Relaxed structures: Ca5Au4Ge

Films of Ca5Au4Ge were cut with (110) or (101) faces. Each has the bulk's composition, and bare surfaces. Indices refer to the conventional cell of the ordered crystal (P4/mmm). The in-plane lattice was held at the bulk's, and all atoms relaxed.

Ca5Au4Ge (P4/mmm), relaxed in PBEsol:
{"group": "P4/mmm", "cell": {"a": 3.54, "c": 18.163}, "sites": [["Au", "2h", 0.5, 0.5, 0.0984], ["Au", "2h", 0.5, 0.5, 0.2983], ["Ca", "1a", 0, 0, 0], ["Ca", "2g", 0, 0, 0.1994], ["Ca", "2g", 0, 0, 0.3993], ["Ge", "1d", 0.5, 0.5, 0.5]]}

The (110) surface of Ca5Au4Ge (P4/mmm), 10.0 Å film, relaxed in r2SCAN:
40
Lattice="18.3476 0 0 0 5.0591 0 0 0 20.5093" pbc="T T F"
Ca 0 2.53 6.33
Ca 3.665 2.53 6.36
Ca 7.418 2.53 6.435
Ca 10.929 2.53 6.435
Ca 14.683 2.53 6.36
Ge 9.174 0 6.495
Au 1.827 0 6.693
Au 5.451 0 6.732
Au 12.897 0 6.732
Au 16.52 0 6.693
Au 1.798 2.53 8.762
Au 5.431 2.53 8.816
Au 12.917 2.53 8.816
Au 16.55 2.53 8.762
Ca 7.325 0 9.02
Ca 11.023 0 9.02
Ca 0 0 9.052
Ca 3.622 0 9.06
Ca 14.725 0 9.06
Ge 9.174 2.53 9.053
Ca 3.622 2.53 11.45
Ca 14.725 2.53 11.45
Ge 9.174 0 11.456
Ca 0 2.53 11.458
Ca 7.325 2.53 11.489
Ca 11.023 2.53 11.489
Au 1.798 0 11.748
Au 5.431 0 11.693
Au 12.917 0 11.693
Au 16.55 0 11.748
Au 1.827 2.53 13.816
Au 5.451 2.53 13.777
Au 12.897 2.53 13.777
Au 16.52 2.53 13.816
Ge 9.174 2.53 14.014
Ca 3.665 0 14.15
Ca 7.418 0 14.074
Ca 10.929 0 14.074
Ca 14.683 0 14.15
Ca 0 0 14.179

The (110) surface of Ca5Au4Ge (P4/mmm), 10.0 Å film, relaxed in PBEsol:
40
Lattice="18.1627 0 0 0 5.0062 0 0 0 20.5093" pbc="T T F"
Ca 0 2.503 6.335
Ca 3.622 2.503 6.368
Ca 14.54 2.503 6.368
Ca 7.31 2.503 6.46
Ca 10.853 2.503 6.46
Ge 9.081 0 6.618
Au 1.804 0 6.742
Au 16.358 0 6.742
Au 5.398 0 6.788
Au 12.764 0 6.788
Au 1.774 2.503 8.736
Au 16.389 2.503 8.736
Au 5.369 2.503 8.798
Au 12.794 2.503 8.798
Ge 9.081 2.503 9.023
Ca 0 0 9.075
Ca 3.576 0 9.084
Ca 7.222 0 9.066
Ca 10.94 0 9.066
Ca 14.587 0 9.084
Ca 0 2.503 11.434
Ca 3.576 2.503 11.426
Ca 7.222 2.503 11.444
Ca 10.94 2.503 11.444
Ca 14.587 2.503 11.426
Ge 9.081 0 11.486
Au 5.369 0 11.711
Au 12.794 0 11.711
Au 1.774 0 11.773
Au 16.389 0 11.773
Au 5.398 2.503 13.722
Au 12.764 2.503 13.722
Au 1.804 2.503 13.767
Au 16.358 2.503 13.767
Ge 9.081 2.503 13.891
Ca 7.31 0 14.049
Ca 10.853 0 14.049
Ca 3.622 0 14.141
Ca 14.54 0 14.141
Ca 0 0 14.174

The (101) surface of Ca5Au4Ge (P4/mmm), 10.4 Å film, relaxed in r2SCAN:
30
Lattice="18.6931 0 0 0 3.5773 0 0 0 22.7397" pbc="T T F"
Au 1.18 1.789 6.452
Ca 10.447 0 6.725
Au 4.884 1.789 7.295
Ca 14.174 0 7.378
Ca 17.905 0 7.801
Ca 2.744 0 8.268
Ge 8.888 1.789 8.4
Au 12.065 1.789 8.566
Ca 6.605 0 9.018
Au 15.843 1.789 9.196
Au 0.71 1.789 9.914
Au 4.188 1.789 10.282
Ca 10.277 0 10.408
Ca 13.742 0 10.811
Ca 17.325 0 11.37
Ge 7.978 1.789 11.37
Ca 2.215 0 11.929
Ca 5.68 0 12.331
Au 11.769 1.789 12.458
Au 15.247 1.789 12.826
Au 0.114 1.789 13.544
Ca 9.352 0 13.722
Au 3.891 1.789 14.174
Ge 7.069 1.789 14.34
Ca 13.213 0 14.471
Ca 16.744 0 14.939
Ca 1.782 0 15.362
Au 11.073 1.789 15.444
Ca 5.51 0 16.015
Au 14.777 1.789 16.287

The (101) surface of Ca5Au4Ge (P4/mmm), 10.4 Å film, relaxed in PBEsol:
30
Lattice="18.5044 0 0 0 3.5399 0 0 0 22.7397" pbc="T T F"
Au 1.143 1.77 6.497
Ca 10.331 0 6.741
Au 4.829 1.77 7.317
Ca 14.006 0 7.433
Ca 17.702 0 7.837
Ca 2.698 0 8.273
Ge 8.837 1.77 8.462
Au 11.891 1.77 8.607
Ca 6.54 0 9.007
Au 15.655 1.77 9.253
Au 0.703 1.77 9.914
Au 4.163 1.77 10.24
Ca 10.188 0 10.46
Ca 13.59 0 10.835
Ca 17.15 0 11.37
Ge 7.898 1.77 11.37
Ca 2.206 0 11.905
Ca 5.607 0 12.279
Au 11.632 1.77 12.5
Au 15.092 1.77 12.826
Au 0.141 1.77 13.487
Ca 9.255 0 13.733
Au 3.905 1.77 14.133
Ge 6.959 1.77 14.277
Ca 13.098 0 14.466
Ca 16.598 0 14.902
Ca 1.79 0 15.306
Au 10.966 1.77 15.422
Ca 5.465 0 15.998
Au 14.653 1.77 16.243
